Relaxed point defects in NbV2C2 (R-3m)

Each is one defect in a periodic cell, named by the atoms that it adds and removes. Nearby atoms may have rearranged, and its site needn't be the most stable one. Unless it was free, the lattice is the bulk crystal's, which may come from another functional.

One interstitial He atom (C26HeNb13V26), relaxed in r2SCAN with the lattice free:
66
Lattice="-4.5437 -4.3722 7.0543 -6.0583 1.7489 -7.0542 1.5146 -6.1211 -7.0542" pbc="T T T"
He -4.542 -6.123 -10.155
V -4.543 -4.236 -9.396
C -6.056 -5.251 -8.444
C -3.03 -5.248 -8.444
C -4.54 -2.587 -8.421
Nb -4.542 -6.123 -7.057
Nb 1.511 -6.118 -7.056
Nb -4.535 -0.875 -7.056
Nb -7.577 -6.123 -7.028
Nb -1.514 -6.118 -7.031
Nb -6.061 -3.503 -7.031
Nb -3.025 -3.495 -7.028
C -0.016 -6.993 -5.668
C -6.052 -1.769 -5.668
C -4.529 0.885 -5.668
C -9.089 -6.997 -5.644
C -6.057 -6.996 -5.64
C -3.029 -6.999 -5.64
C -7.571 -4.375 -5.636
C -4.541 -4.375 -5.64
C -1.514 -4.374 -5.636
C -3.026 -1.749 -5.644
V -6.057 -0.002 -4.787
V -7.576 -7.87 -4.633
V -4.539 -7.871 -4.632
V -1.513 -7.877 -4.633
V -6.057 -5.252 -4.632
V -9.085 -5.244 -4.635
V -3.03 -5.247 -4.632
V 0.006 -5.246 -4.637
V -7.576 -2.623 -4.637
V -4.538 -2.623 -4.633
V -1.509 -2.628 -4.635
V -3.027 -0.008 -4.637
V -6.072 -8.745 -2.384
V -3.056 -8.734 -2.395
V -7.547 -6.105 -2.395
V -4.542 -6.123 -2.386
V -1.507 -6.137 -2.384
V -9.084 -3.521 -2.397
V -6.048 -3.488 -2.384
V -3.024 -3.53 -2.395
V -0.017 -3.491 -2.397
V -1.496 -0.865 -2.397
V -7.691 -0.946 -2.342
V -4.422 -0.945 -2.342
C -4.549 -9.617 -1.383
C -6.056 -6.992 -1.378
C -3.033 -7 -1.378
C -7.564 -4.37 -1.383
C -4.538 -4.378 -1.378
C -1.513 -4.383 -1.383
C -9.12 -1.769 -1.367
C -2.995 -1.772 -1.367
C 0.001 -1.751 -1.398
C -6.055 -1.749 -1.39
Nb -4.547 -7.871 0.016
Nb -3.026 -5.253 0.016
Nb -6.054 -5.245 0.016
Nb -7.567 -2.627 0.023
Nb -4.54 -2.63 0.026
Nb -1.515 -2.632 -0.001
C -4.542 -6.123 1.414
C -6.056 -3.499 1.418
C -3.027 -3.503 1.411
V -4.547 -4.376 2.419

One interstitial S atom (C26Nb13SV26), relaxed in r2SCAN with the lattice free:
66
Lattice="-4.5562 -4.3842 7.0965 -6.0749 1.7537 -7.0965 1.5187 -6.1378 -7.0965" pbc="T T T"
S -6.074 -5.263 -10.659
V -4.474 -4.332 -9.438
C -3.013 -5.268 -8.504
C -4.552 -2.598 -8.5
C -6.074 -5.263 -8.366
Nb -7.598 -6.141 -7.094
Nb -4.551 -6.143 -7.094
Nb -1.522 -6.136 -7.127
Nb -6.073 -3.503 -7.094
Nb -3.033 -3.499 -7.096
Nb -4.545 -0.877 -7.125
C 0 -7.016 -5.855
C -9.095 -6.998 -5.717
C -6.076 -7.018 -5.697
C -3.061 -7.011 -5.717
C -7.594 -4.384 -5.697
C -4.553 -4.386 -5.697
C -1.546 -4.366 -5.722
C -6.067 -1.779 -5.717
C -3.035 -1.751 -5.71
C -4.525 0.889 -5.722
V -1.6 -7.947 -4.783
V -0.006 -5.165 -4.783
V -5.987 -0.045 -4.783
V -7.574 -7.881 -4.689
V -4.566 -7.904 -4.694
V -6.074 -5.263 -4.685
V -3.057 -5.252 -4.689
V -9.116 -5.248 -4.694
V -7.592 -2.655 -4.689
V -4.541 -2.635 -4.694
V -1.523 -2.616 -4.697
V -3.021 -0.006 -4.697
V -6.064 -8.759 -2.431
V -3.056 -8.782 -2.436
V -7.581 -6.128 -2.427
V -4.572 -6.135 -2.427
V -9.107 -3.523 -2.431
V -6.07 -3.525 -2.427
V -3.051 -3.506 -2.431
V -0.001 -3.486 -2.436
V -4.535 -0.889 -2.436
V -1.518 -0.878 -2.44
V -1.606 -6.096 -2.342
V -7.587 -0.976 -2.342
C -4.554 -9.645 -1.428
C -6.077 -7.012 -1.415
C -3.068 -7.03 -1.403
C -7.588 -4.385 -1.415
C -4.558 -4.39 -1.415
C -1.526 -4.362 -1.408
C -9.129 -1.773 -1.408
C -6.047 -1.775 -1.403
C -3.039 -1.755 -1.428
C 0.002 -1.757 -1.428
Nb -4.562 -7.885 -0.028
Nb -6.074 -5.263 -0.014
Nb -3.048 -5.264 0
Nb -7.587 -2.641 0
Nb -4.56 -2.642 -0.028
Nb -1.519 -2.638 -0.03
C -4.561 -6.14 1.387
C -6.072 -3.513 1.387
C -3.041 -3.543 1.375
V -4.567 -4.398 2.399
Nb -4.55 -4.384 7.066

One interstitial N atom (C26NNb13V26), relaxed in r2SCAN with the lattice free:
66
Lattice="-4.5258 -4.3549 7.0875 -6.0343 1.742 -7.0875 1.5086 -6.0969 -7.0876" pbc="T T T"
N -6.034 -5.227 -10.645
V -4.581 -4.383 -9.5
C -3.024 -5.224 -8.515
C -4.529 -2.61 -8.502
C -6.034 -5.227 -8.316
Nb -7.553 -6.103 -7.072
Nb -4.516 -6.105 -7.072
Nb -1.517 -6.092 -7.132
Nb -6.033 -3.474 -7.072
Nb -3.024 -3.483 -7.101
Nb -4.527 -0.865 -7.102
C 0 -6.969 -5.888
C -9.058 -6.975 -5.688
C -6.034 -6.973 -5.679
C -3.009 -6.973 -5.688
C -7.546 -4.355 -5.679
C -4.522 -4.355 -5.679
C -1.514 -4.358 -5.701
C -6.035 -1.735 -5.688
C -3.019 -1.741 -5.701
C -4.523 0.875 -5.701
V -7.541 -7.847 -4.678
V -4.514 -7.847 -4.683
V -1.452 -7.814 -4.703
V -0.004 -5.289 -4.703
V -9.062 -5.234 -4.683
V -6.034 -5.227 -4.669
V -3.011 -5.223 -4.678
V -7.549 -2.612 -4.678
V -4.525 -2.602 -4.683
V -1.509 -2.616 -4.692
V -6.085 0.033 -4.703
V -3.017 0 -4.692
V -6.045 -8.705 -2.432
V -3.018 -8.705 -2.438
V -7.544 -6.098 -2.423
V -4.525 -6.1 -2.423
V -1.457 -6.133 -2.412
V -9.04 -3.479 -2.432
V -6.033 -3.484 -2.423
V -3.017 -3.498 -2.432
V 0.007 -3.488 -2.438
V -4.531 -0.877 -2.438
V -1.508 -0.873 -2.446
V -7.538 -0.811 -2.412
C -4.525 -9.579 -1.437
C -6.038 -6.97 -1.415
C -3.019 -6.975 -1.415
C -7.541 -4.353 -1.415
C -4.523 -4.359 -1.415
C -1.507 -4.365 -1.427
C -9.044 -1.738 -1.427
C -6.028 -1.742 -1.414
C -3.02 -1.745 -1.437
C 0.004 -1.745 -1.437
Nb -4.531 -7.846 -0.015
Nb -6.034 -5.228 -0.014
Nb -3.015 -5.235 -0.013
Nb -7.537 -2.609 -0.013
Nb -4.518 -2.617 -0.015
Nb -1.509 -2.626 -0.044
C -4.527 -6.102 1.387
C -6.03 -3.485 1.387
C -3.013 -3.49 1.386
V -4.524 -4.357 2.395
Nb -4.515 -4.352 7.043

One interstitial F atom (C26FNb13V26), relaxed in r2SCAN with the lattice free:
66
Lattice="-4.5506 -4.3789 7.075 -6.0675 1.7516 -7.075 1.5169 -6.1304 -7.075" pbc="T T T"
V -4.558 -4.372 -9.478
C -6.042 -5.235 -8.46
C -3.036 -5.246 -8.478
C -4.541 -2.616 -8.474
Nb -9.092 -8.758 -7.067
Nb -7.575 -6.127 -7.078
Nb -4.539 -6.126 -7.067
Nb -1.511 -6.113 -7.104
Nb -6.053 -3.489 -7.065
Nb -3.032 -3.496 -7.078
Nb -4.534 -0.869 -7.078
C -9.092 -7 -5.68
C -6.061 -7.005 -5.68
C -3.05 -7 -5.702
C 0.025 -6.982 -5.702
C -7.572 -4.378 -5.68
C -4.546 -4.373 -5.677
C -1.515 -4.374 -5.676
C -6.053 -1.743 -5.676
C -3.024 -1.749 -5.676
C -4.536 0.881 -5.677
V -7.57 -7.879 -4.668
V -4.561 -7.884 -4.669
V -9.095 -5.256 -4.668
V -6.06 -5.247 -4.668
V -3.034 -5.235 -4.677
V 0.014 -5.232 -4.669
V -7.561 -2.639 -4.669
V -4.539 -2.624 -4.668
V -1.509 -2.623 -4.668
V -6.039 0.003 -4.677
V -3.025 0.001 -4.668
F -1.508 -7.879 -3.09
V -3.159 -8.835 -2.371
V -6.087 -8.747 -2.414
V -7.575 -6.127 -2.41
V -4.536 -6.144 -2.403
V -1.51 -5.971 -2.371
V -9.08 -3.488 -2.403
V -6.051 -3.529 -2.414
V -3.037 -3.494 -2.414
V 0.031 -3.48 -2.414
V -7.439 -0.949 -2.371
V -4.529 -0.865 -2.414
V -1.507 -0.887 -2.414
C -4.587 -9.653 -1.37
C -6.065 -7.007 -1.399
C -3.047 -6.998 -1.385
C -7.568 -4.38 -1.399
C -4.541 -4.389 -1.403
C -1.504 -4.325 -1.37
C -9.086 -1.771 -1.385
C -6.016 -1.777 -1.37
C -3.024 -1.749 -1.423
C 0.02 -1.742 -1.403
Nb -4.554 -7.88 0.01
Nb -6.058 -5.26 -0.003
Nb -3.027 -5.25 0.008
Nb -7.568 -2.635 0.01
Nb -4.552 -2.635 -0.029
Nb -1.493 -2.628 -0.029
C -4.542 -6.133 1.398
C -6.056 -3.508 1.399
C -3.014 -3.524 1.373
V -3.024 -1.749 2.171
V -4.551 -4.393 2.398

One interstitial O atom (C26Nb13OV26), relaxed in r2SCAN with the lattice free:
66
Lattice="-4.5247 -4.3539 7.0976 -6.033 1.7416 -7.0976 1.5082 -6.0955 -7.0976" pbc="T T T"
O -6.031 -5.218 -10.648
V -4.564 -4.364 -9.49
C -3.026 -5.21 -8.514
C -4.524 -2.606 -8.5
C -6.031 -5.218 -8.313
Nb -7.55 -6.093 -7.062
Nb -4.514 -6.095 -7.062
Nb -1.515 -6.082 -7.135
Nb -6.03 -3.465 -7.062
Nb -3.019 -3.474 -7.092
Nb -4.523 -0.859 -7.105
C 0.002 -6.959 -5.885
C -9.059 -6.966 -5.684
C -6.031 -6.963 -5.676
C -3.003 -6.966 -5.684
C -7.543 -4.345 -5.676
C -4.52 -4.344 -5.676
C -1.507 -4.348 -5.697
C -6.031 -1.721 -5.684
C -3.016 -1.732 -5.695
C -4.524 0.879 -5.697
V -7.539 -7.836 -4.674
V -4.513 -7.838 -4.675
V -1.466 -7.813 -4.707
V -0.004 -5.261 -4.707
V -9.06 -5.222 -4.675
V -6.031 -5.218 -4.664
V -3.009 -5.214 -4.674
V -7.545 -2.602 -4.674
V -4.52 -2.592 -4.675
V -1.505 -2.608 -4.687
V -6.066 0.034 -4.707
V -3.017 0.008 -4.687
V -6.041 -8.692 -2.425
V -3.015 -8.695 -2.426
V -7.541 -6.09 -2.413
V -4.52 -6.089 -2.413
V -1.471 -6.115 -2.393
V -9.035 -3.471 -2.425
V -6.032 -3.473 -2.413
V -3.017 -3.489 -2.425
V 0.007 -3.479 -2.426
V -4.528 -0.867 -2.426
V -1.506 -0.864 -2.436
V -7.534 -0.82 -2.393
C -4.523 -9.567 -1.424
C -6.034 -6.959 -1.405
C -3.013 -6.96 -1.403
C -1.507 -4.36 -1.416
C -7.538 -4.344 -1.405
C -4.521 -4.349 -1.405
C -9.036 -1.728 -1.416
C -6.031 -1.733 -1.403
C -3.018 -1.737 -1.424
C 0.006 -1.736 -1.424
Nb -4.527 -7.832 -0.008
Nb -6.031 -5.218 -0.001
Nb -3.015 -5.222 0.005
Nb -7.535 -2.603 0.005
Nb -4.519 -2.608 -0.007
Nb -1.508 -2.616 -0.038
C -4.525 -6.091 1.403
C -6.028 -3.476 1.403
C -3.013 -3.475 1.4
V -4.521 -4.345 2.411
Nb -4.512 -4.342 7.06
